Relaxed surfaces of MgTa2K6P6O24 (R-3)

Miller indices refer to the conventional cell with roughly a = 8.7 Å, c = 26.8 Å. A slab's termination, or an adsorbate's site, needn't be the most stable one. Unless it was free, the lattice is the bulk crystal's, which may come from another functional.

A (0001) slab (12 K, 2 Mg, 48 O, 12 P and 4 Ta atoms), relaxed in r2SCAN+rVV10:
78
Lattice="8.7425 0 0 -4.3712 7.5712 0 0 0 30.9044" pbc="T T F"
O 5.662 0.012 7.769
O 1.551 2.662 7.769
O 5.901 4.897 7.769
K -1.397 2.486 7.863
K 2.917 5.119 7.863
K -1.52 7.538 7.863
P 5.825 0.044 9.269
P 1.497 2.505 9.269
P 5.792 5.023 9.269
O 7.16 0.532 9.743
O 1.252 1.104 9.743
O 4.702 5.935 9.743
O 0.387 3.487 9.816
O -1.545 5.492 9.816
O 1.157 6.163 9.816
O 4.672 0.942 9.87
O 2.851 3.055 9.87
O 5.591 3.575 9.87
Ta 0 5.047 10.949
Mg 0 0 10.974
Ta 4.371 2.524 11.007
O 3.223 1.405 12.146
O 5.914 2.089 12.146
O -1.218 3.998 12.088
O 3.976 4.078 12.146
O 1.518 4.518 12.088
O -0.3 6.627 12.088
O -0.336 1.633 12.2
O 3.125 6.464 12.2
O -2.789 7.045 12.2
P -1.417 2.55 12.677
P 2.872 5.069 12.677
P -1.455 7.523 12.677
K 5.907 0.046 14.113
K 1.458 2.432 14.113
K 5.749 5.093 14.113
O -1.512 2.672 14.182
O 2.813 4.925 14.182
O -1.301 7.545 14.182
O 5.929 0.122 16.723
O 1.512 2.375 16.723
O 5.672 5.074 16.723
K -1.458 2.615 16.791
K 2.835 5.001 16.791
K -1.377 7.526 16.791
P 1.417 2.498 18.227
P -2.916 5.095 18.227
P 1.5 7.549 18.227
O 0.336 3.415 18.705
O -1.582 5.573 18.705
O 1.246 6.154 18.705
O 7.225 0.529 18.817
O 1.218 1.05 18.817
O 4.766 0.97 18.759
O 2.828 2.959 18.759
O 5.519 3.643 18.759
O 4.672 5.992 18.817
Ta 4.371 2.524 19.897
Mg 0 5.047 19.931
Ta 0 0 19.955
O 3.151 1.472 21.034
O 5.892 1.993 21.034
O 4.071 4.106 21.034
O -0.387 1.56 21.088
O 3.214 6.456 21.088
O -2.826 7.127 21.088
O -1.252 3.943 21.161
O 1.582 4.516 21.161
O -0.331 6.684 21.161
P 2.951 0.025 21.636
P 7.246 2.543 21.636
P 2.917 5.003 21.636
K 1.397 2.561 23.041
K -2.851 5.081 23.041
K 1.455 7.5 23.041
O 2.842 0.15 23.135
O 7.191 2.386 23.135
O 3.08 5.035 23.135

A (0001) slab (18 K, 3 Mg, 72 O, 18 P and 6 Ta atoms), relaxed in r2SCAN+rVV10 with the first 39 atoms held:
117
Lattice="8.7425 0 0 -4.3712 7.5712 0 0 0 39.8455" pbc="T T F"
O 5.94 0.121 16.721
O 1.506 2.367 16.721
O 5.668 5.084 16.721
K -1.458 2.617 16.791
K 2.834 5 16.791
K -1.376 7.525 16.791
P 1.413 2.496 18.224
P -2.916 5.099 18.224
P 1.503 7.547 18.224
O 4.768 0.968 18.748
O 2.826 2.958 18.748
O 0.335 3.415 18.7
O 5.52 3.645 18.748
O -1.581 5.573 18.7
O 1.246 6.154 18.7
O 7.223 0.527 18.821
O 1.216 1.052 18.821
O 4.674 5.992 18.821
Ta 4.371 2.524 19.886
Mg 0 5.047 19.923
Ta 0 0 19.96
O 3.155 1.472 21.025
O 5.89 1.997 21.025
O 4.068 4.103 21.025
O -0.397 1.555 21.097
O -1.246 3.941 21.145
O 1.581 4.522 21.145
O 3.223 6.45 21.097
O -0.335 6.68 21.145
O -2.826 7.137 21.097
P 2.958 0.028 21.622
P 7.239 2.548 21.622
P 2.916 4.996 21.622
O 2.866 0.157 23.124
O 7.174 2.403 23.124
K 1.376 2.57 23.055
O 3.074 5.011 23.124
K -2.834 5.095 23.055
K 1.458 7.478 23.055
O 5.662 0.012 7.769
O 1.551 2.662 7.769
O 5.901 4.897 7.769
K -1.397 2.486 7.863
K 2.917 5.119 7.863
K -1.52 7.538 7.863
P 5.825 0.044 9.269
P 1.497 2.505 9.269
P 5.792 5.023 9.269
O 7.16 0.532 9.743
O 1.252 1.104 9.743
O 4.702 5.935 9.743
O 0.387 3.487 9.816
O -1.545 5.492 9.816
O 1.157 6.163 9.816
O 4.672 0.942 9.87
O 2.851 3.055 9.87
O 5.591 3.575 9.87
Ta 0 5.047 10.949
Mg 0 0 10.974
Ta 4.371 2.524 11.007
O 3.223 1.405 12.146
O 5.914 2.089 12.146
O -1.218 3.998 12.088
O 3.976 4.078 12.146
O 1.518 4.518 12.088
O -0.3 6.627 12.088
O -0.336 1.633 12.2
O 3.125 6.464 12.2
O -2.789 7.045 12.2
P -1.417 2.55 12.677
P 2.872 5.069 12.677
P -1.455 7.523 12.677
K 5.907 0.046 14.113
K 1.458 2.432 14.113
K 5.749 5.093 14.113
O -1.512 2.672 14.181
O 2.813 4.925 14.181
O -1.301 7.545 14.181
K 2.913 0.092 25.732
K 7.206 2.477 25.732
O 1.301 2.55 25.664
K 2.994 5.002 25.732
O -2.813 5.17 25.664
O 1.512 7.423 25.664
P 1.455 2.572 27.168
P -2.872 5.025 27.168
P 1.417 7.545 27.168
O 4.707 0.891 27.646
O 2.789 3.05 27.646
O 5.618 3.631 27.646
O 7.199 0.435 27.7
O 1.148 1.119 27.7
O 4.766 6.017 27.7
O 0.3 3.468 27.758
O -1.518 5.577 27.758
O 1.218 6.097 27.758
Ta 0 0 28.838
Mg 4.371 2.524 28.872
Ta 0 5.047 28.896
O -0.3 1.582 29.975
O -1.157 3.932 30.029
O 1.545 4.603 30.029
O 3.151 6.52 29.975
O -0.387 6.608 30.029
O -2.851 7.04 29.975
O 3.12 1.419 30.102
O 5.953 1.992 30.102
O 4.041 4.16 30.102
P 2.874 0.019 30.577
P 7.289 2.48 30.577
P 2.951 5.072 30.577
K 5.768 0.038 31.982
K 1.52 2.557 31.982
K 5.826 4.976 31.982
O -1.291 2.511 32.076
O 2.842 5.198 32.076
O -1.551 7.433 32.076
